Relaxed surfaces of TeSc2O2 (I4/mmm)

Miller indices refer to the conventional cell with roughly a = 3.7 Å, c = 12.0 Å. A slab's termination, or an adsorbate's site, needn't be the most stable one. Unless it was free, the lattice is the bulk crystal's, which may come from another functional.

A (001) slab (12 O, 12 Sc and 6 Te atoms), relaxed in r2SCAN:
30
Lattice="5.2502 0 0 0 5.2502 0 0 0 32.5647" pbc="T T F"
Te 0 0 7.571
Sc 2.625 0 9.441
Sc 0 2.625 9.441
O 1.339 1.339 10.396
O 3.911 1.339 10.396
O 1.339 3.911 10.396
O 3.911 3.911 10.396
Sc 0 0 11.293
Sc 2.625 2.625 11.429
Te 2.625 0 13.34
Te 0 2.625 13.339
Sc 0 0 15.305
Sc 2.625 2.625 15.317
O 1.312 1.313 16.282
O 3.938 1.313 16.282
O 1.312 3.938 16.282
O 3.938 3.938 16.282
Sc 2.625 0 17.247
Sc 0 2.625 17.26
Te 0 0 19.226
Te 2.625 2.625 19.225
Sc 2.625 0 21.136
Sc 0 2.625 21.272
O 1.339 1.286 22.169
O 3.911 1.286 22.169
O 1.339 3.964 22.169
O 3.911 3.964 22.169
Sc 0 0 23.123
Sc 2.625 2.625 23.124
Te 0 2.625 24.993

A (215) slab (16 O, 16 Sc and 8 Te atoms), relaxed in r2SCAN with the first 16 atoms held:
40
Lattice="8.3013 0 0 -4.1506 7.2041 0 0 0 25.3153" pbc="T T F"
Te 3.321 3.826 10.622
O 2.49 0.463 10.961
Sc 0.83 1.735 11.08
Sc 2.49 6.874 11.521
O 4.981 0.942 11.64
Te 0 4.783 11.979
O 7.471 1.42 12.318
Sc 5.811 2.692 12.437
Sc 3.321 0.626 12.878
O 1.66 1.898 12.997
Te 4.981 5.739 13.336
O 4.151 2.376 13.675
Sc 2.49 3.649 13.794
Sc 0 1.583 14.235
O 6.641 2.855 14.354
Te 1.66 6.696 14.693
Te 5.477 1.955 7.396
O 2.246 5.414 7.534
Sc 3.704 4.1 7.776
Te 1.135 2.196 8.11
O 4.736 5.69 8.24
Sc 3.2 7.071 8.347
Sc 0.787 5.055 8.851
O -0.821 6.181 8.921
Sc 4.093 0.727 9.673
O 1.641 6.729 9.672
Sc -2.548 6.024 9.94
O 8.239 0.052 10.267
O 0.893 3.266 15.049
Sc -0.773 4.498 15.375
Sc 5.038 2.591 15.643
O 3.34 3.793 15.644
O -2.5 4.341 16.394
Sc 4.193 5.467 16.465
Sc 1.781 3.451 16.968
O 0.245 4.832 17.076
Te -0.305 1.122 17.205
Sc 1.277 6.422 17.54
O 2.735 5.108 17.782
Te 3.654 1.363 17.919

A (101) slab (16 O, 16 Sc and 8 Te atoms), relaxed in r2SCAN with the first 18 atoms held:
40
Lattice="6.4469 0 0 2.1378 7.1105 0 0 0 29.0627" pbc="T T F"
O 2.155 1.291 11.876
O 3.223 4.846 11.876
Sc 3.576 2.801 12.168
Sc 4.645 6.357 12.168
Sc 0.733 1.718 13.354
Sc 1.802 5.273 13.354
O 2.155 3.229 13.646
O 3.223 6.784 13.646
Te 4.309 0.643 14.531
Te 5.378 4.198 14.531
O 1.086 1.612 15.417
O 2.155 5.167 15.417
Sc 2.507 3.123 15.709
Sc 3.576 6.678 15.709
Sc 6.111 2.039 16.895
Sc 7.18 5.595 16.895
O 1.086 3.55 17.187
O 2.155 7.105 17.187
Te 8.375 7.067 7.639
O 3.141 1.009 8.337
O 4.37 4.445 8.255
Sc 5.6 6.115 8.531
Sc 4.572 2.411 8.68
Sc 2.985 4.944 9.712
Sc 1.786 1.343 9.786
O 3.249 2.901 10.105
O 4.353 6.434 10.118
Te 6.67 3.904 10.373
Te 5.354 0.479 11.239
Te 4.333 4.362 17.824
Te 3.017 0.937 18.69
O 7.472 5.517 18.945
O 6.438 1.939 18.957
Sc 1.454 3.497 19.276
Sc 2.393 7.007 19.351
Sc 5.115 2.43 20.383
Sc 6.225 5.836 20.532
O 6.546 3.832 20.726
O 5.317 0.396 20.807
Te 3.45 4.884 21.424

A (101) slab (24 O, 24 Sc and 12 Te atoms), relaxed in r2SCAN with the first 18 atoms held:
60
Lattice="6.4469 0 0 2.1378 7.1105 0 0 0 36.144" pbc="T T F"
O 1.086 1.612 15.417
O 2.155 5.167 15.417
Sc 2.507 3.123 15.709
Sc 3.576 6.678 15.709
Sc 6.111 2.039 16.895
Sc 7.18 5.595 16.895
O 1.086 3.55 17.187
O 2.155 7.105 17.187
Te 3.24 0.964 18.072
Te 4.309 4.519 18.072
O 6.464 1.933 18.957
O 7.533 5.488 18.957
Sc 1.438 3.444 19.249
Sc 2.507 6.999 19.249
Sc 5.042 2.361 20.436
Sc 6.111 5.916 20.436
O 5.395 0.316 20.728
O 6.464 3.872 20.728
Te 6.173 0.025 7.576
O 4.263 4.488 8.12
O 3.082 1.03 8.219
Sc 5.531 6.132 8.406
Sc 4.501 2.465 8.521
Sc 2.922 4.97 9.613
Sc 1.743 1.358 9.673
O 3.227 2.905 10.003
O 4.316 6.455 10.014
Te 6.642 3.879 10.101
Te 5.29 0.418 11.304
O 2.088 1.303 11.808
O 3.194 4.872 11.759
Sc 3.514 2.813 12.051
Sc 4.615 6.384 12.073
Sc 0.756 1.689 13.345
Sc 1.857 5.28 13.322
O 2.191 3.227 13.606
O 3.274 6.763 13.653
Te 5.518 4.153 14.018
Te 4.238 0.645 14.792
Te 3.311 4.839 21.352
Te 2.031 1.33 22.126
O 5.358 2.256 22.538
O 6.413 5.831 22.491
Sc 5.692 0.203 22.822
Sc 6.793 3.794 22.799
Sc 4.036 2.671 24.093
Sc 5.072 6.21 24.071
O 5.461 4.181 24.336
O 4.356 0.611 24.385
Te 2.259 5.065 24.84
Te 0.907 1.605 26.043
O 4.322 2.578 26.141
O 5.371 6.138 26.13
Sc 4.627 0.514 26.531
Sc 5.806 4.125 26.471
Sc 3.048 3.019 27.623
Sc 4.156 6.462 27.738
O 4.468 4.454 27.925
O 3.286 0.996 28.024
Te 7.823 5.458 28.568

A (105) slab (24 O, 24 Sc and 12 Te atoms), relaxed in r2SCAN with the first 22 atoms held:
60
Lattice="7.4249 0 0 -1.8562 10.9914 0 0 0 26.8328" pbc="T T F"
Te 1.856 4.722 11.428
Te 5.569 4.722 11.428
O 0 9.434 11.925
O 3.712 9.434 11.925
Sc 0 7.346 12.099
Sc 3.712 7.346 12.099
Sc 1.856 9.954 12.745
Sc 5.569 9.954 12.745
O 1.856 7.866 12.919
O 5.569 7.866 12.919
Te 1.856 1.587 13.416
Te 5.569 1.587 13.416
O 0 6.299 13.914
O 3.712 6.299 13.914
Sc 0 4.211 14.088
Sc 3.712 4.211 14.088
Sc 1.856 6.819 14.734
Sc 5.569 6.819 14.734
O 1.856 4.732 14.908
O 5.569 4.732 14.908
Te 0 9.444 15.405
Te 3.712 9.444 15.405
Te 0.07 1.073 6.697
O 5.634 4.768 7.969
O 1.852 4.841 8.063
Sc 5.756 2.737 8.203
Sc 1.721 2.788 8.247
O 3.741 3.059 8.77
Sc 3.776 5.144 8.773
Sc -0.009 5.347 8.83
Te 1.744 8.355 8.993
O 0.003 3.313 9.183
Te 5.444 7.756 9.478
O 1.864 1.539 9.91
O 5.582 1.499 9.874
Sc 0.02 10.41 10.137
Sc 3.695 10.365 10.123
Sc 3.74 2.071 10.669
Sc -0.007 2.009 10.818
O 3.719 0.027 10.931
O 5.565 10.938 10.889
O 3.705 3.147 15.901
O 0.003 3.228 15.944
Sc 0.007 1.165 16.015
Sc 3.685 1.103 16.164
Sc 1.873 3.801 16.71
Sc 5.549 3.755 16.696
O 5.561 1.635 16.923
O 1.843 1.675 16.959
Te 0.124 6.41 17.355
O 5.565 10.852 17.65
Te 3.825 5.811 17.84
Sc 5.578 8.819 18.003
O 3.684 0.115 18.063
Sc 1.793 9.022 18.06
Sc 1.669 0.437 18.63
Sc 5.704 0.386 18.585
O 3.717 9.325 18.769
O -0.065 9.398 18.864
Te -0.07 2.101 20.136
